Relaxed surfaces of RbScF4 (Pmmn)

Miller indices refer to the conventional cell with roughly a = 8.0 Å, b = 8.0 Å, c = 6.3 Å. A slab's termination, or an adsorbate's site, needn't be the most stable one. Unless it was free, the lattice is the bulk crystal's, which may come from another functional.

A (001) slab (32 F, 8 Rb and 8 Sc atoms), relaxed in r2SCAN+rVV10 with the first 12 atoms held:
48
Lattice="7.7624 0 0 0 7.7424 0 0 0 29.2636" pbc="T T F"
F 4.125 0.37 13.324
F 7.518 0.37 13.324
F 4.125 3.501 13.324
F 7.518 3.501 13.324
Rb 1.941 5.807 14.386
Rb 5.822 5.807 14.551
Rb 1.941 1.936 14.713
Rb 5.822 1.936 14.877
F 0.244 4.241 15.94
F 3.637 4.241 15.94
F 0.244 7.373 15.94
F 3.637 7.373 15.94
Rb 1.941 5.807 8.379
Rb 1.941 1.936 8.787
F 0.35 4.051 9.469
F 3.531 4.051 9.469
F 0.35 7.562 9.469
F 3.531 7.562 9.469
F 5.822 0.443 11.037
F 5.822 3.429 11.037
F 0.561 1.936 11.166
F 3.32 1.936 11.166
Sc 3.9 0.012 11.412
Sc 7.744 0.012 11.412
Sc 3.9 3.859 11.412
Sc 7.744 3.859 11.412
F 1.941 4.344 11.787
F 4.359 5.807 11.754
F 7.284 5.807 11.754
F 1.941 7.269 11.787
F 5.822 0.473 17.477
F 0.478 1.936 17.509
F 3.403 1.936 17.509
F 5.822 3.398 17.477
Sc 0.019 3.883 17.852
Sc 3.862 3.883 17.852
Sc 0.019 7.73 17.852
Sc 3.862 7.73 17.852
F 4.442 5.807 18.097
F 7.202 5.807 18.097
F 1.941 4.314 18.227
F 1.941 7.3 18.227
F 4.231 0.18 19.795
F 7.412 0.18 19.795
F 4.231 3.691 19.795
F 7.412 3.691 19.795
Rb 5.822 5.807 20.476
Rb 5.822 1.936 20.884

A (001) slab (32 F, 8 Rb and 8 Sc atoms), relaxed in r2SCAN+rVV10 with the first 12 atoms held:
48
Lattice="7.7624 0 0 0 7.7424 0 0 0 28.6112" pbc="T T F"
F 4.125 0.37 12.998
F 7.518 0.37 12.998
F 4.125 3.501 12.998
F 7.518 3.501 12.998
Rb 1.941 5.807 14.06
Rb 5.822 5.807 14.225
Rb 1.941 1.936 14.386
Rb 5.822 1.936 14.551
F 0.244 4.241 15.614
F 3.637 4.241 15.614
F 0.244 7.373 15.614
F 3.637 7.373 15.614
Rb 1.941 1.936 8.409
Rb 5.822 1.936 8.473
F 0.089 0.077 9.108
F 3.792 0.077 9.108
F 0.089 3.794 9.108
F 3.792 3.794 9.108
F 5.822 0.522 10.832
F 5.822 3.35 10.832
F 0.606 1.936 10.93
F 3.275 1.936 10.93
Sc 3.883 0.01 11.084
Sc 7.76 0.01 11.084
Sc 3.883 3.861 11.084
Sc 7.76 3.861 11.084
F 1.941 4.383 11.384
F 4.372 5.807 11.383
F 7.271 5.807 11.383
F 1.941 7.23 11.384
F 5.822 0.512 17.227
F 0.491 1.936 17.229
F 3.39 1.936 17.229
F 5.822 3.359 17.227
Sc 0.002 3.881 17.527
Sc 3.879 3.881 17.527
Sc 0.002 7.732 17.527
Sc 3.879 7.732 17.527
F 4.487 5.807 17.682
F 7.156 5.807 17.682
F 1.941 4.393 17.779
F 1.941 7.221 17.779
F 3.97 3.948 19.503
F 7.673 3.948 19.503
F 3.97 7.665 19.503
F 7.673 7.665 19.503
Rb 1.941 5.807 20.139
Rb 5.822 5.807 20.202

A (021) slab (64 F, 16 Rb and 16 Sc atoms), relaxed in r2SCAN+rVV10 with the first 40 atoms held:
96
Lattice="7.7424 0 0 0 15.032 0 0 0 28.7594" pbc="T T F"
F 4.241 7.758 11.941
F 7.373 7.758 11.941
F 1.936 1.911 12.083
F 5.807 10.125 12.504
Rb 5.807 5.552 12.591
Sc 0 2.004 12.718
Sc 3.871 2.004 12.718
Sc 0 9.52 12.718
Sc 3.871 9.52 12.718
Rb 5.807 13.209 12.676
Rb 1.936 5.831 12.76
Rb 1.936 13.488 12.845
F 1.936 8.915 12.932
F 5.807 2.098 13.353
F 0.37 11.282 13.495
F 3.501 11.282 13.495
F 0.37 3.514 13.913
F 3.501 3.514 13.913
F 0.438 0.641 14.162
F 3.433 0.641 14.162
F 4.309 8.879 14.597
F 7.305 8.879 14.597
F 4.241 6.006 14.846
F 7.373 6.006 14.846
F 4.241 13.27 15.264
F 7.373 13.27 15.264
F 1.936 7.423 15.406
F 5.807 0.605 15.828
Rb 5.807 11.064 15.915
Sc 0 0 16.042
Sc 3.871 0 16.042
Rb 5.807 3.689 16
Sc 0 7.516 16.042
Sc 3.871 7.516 16.042
Rb 1.936 11.343 16.083
Rb 1.936 3.968 16.168
F 1.936 14.427 16.255
F 5.807 7.609 16.677
F 0.37 1.762 16.819
F 3.501 1.762 16.819
F 4.095 13.255 8.243
F 7.518 13.255 8.243
F 4.143 2.656 8.318
F 7.471 2.656 8.318
F 4.147 10.048 8.29
F 7.466 10.048 8.29
Rb 5.807 0.261 8.916
Rb 1.936 8.508 8.983
F 1.936 11.595 8.95
F 0.391 5.98 9.095
F 3.48 5.98 9.095
Sc 3.878 4.139 9.445
Sc 7.736 4.139 9.445
Sc 3.899 11.679 9.37
Sc 7.715 11.679 9.37
Rb 1.936 14.806 9.404
Rb 5.807 8.272 9.528
F 5.807 4.735 9.569
F 1.936 3.753 9.796
F 5.807 11.597 10.029
F 0.373 10.159 10.85
F 3.498 10.159 10.85
F 0.291 12.974 10.859
F 3.58 12.974 10.859
F 4.287 0.748 11.301
F 7.326 0.748 11.301
F 4.151 3.605 11.354
F 7.462 3.605 11.354
F 0.28 5.915 17.406
F 3.591 5.915 17.406
F 0.416 8.773 17.458
F 3.455 8.773 17.458
F 4.163 11.578 17.9
F 7.451 11.578 17.9
F 4.244 14.393 17.909
F 7.369 14.393 17.909
F 1.936 12.955 18.731
F 5.807 5.767 18.963
Rb 1.936 1.249 19.231
F 1.936 4.786 19.191
Sc 0.007 5.381 19.314
Sc 3.864 5.381 19.314
Rb 5.807 9.747 19.356
Sc 0.027 12.873 19.389
Sc 3.844 12.873 19.389
F 4.262 3.54 19.665
F 7.351 3.54 19.665
Rb 5.807 1.012 19.777
Rb 1.936 9.259 19.844
F 5.807 12.957 19.809
F 0.271 6.865 20.441
F 3.6 6.865 20.441
F 0.224 11.297 20.517
F 3.647 11.297 20.517
F 0.276 14.504 20.47
F 3.595 14.504 20.47
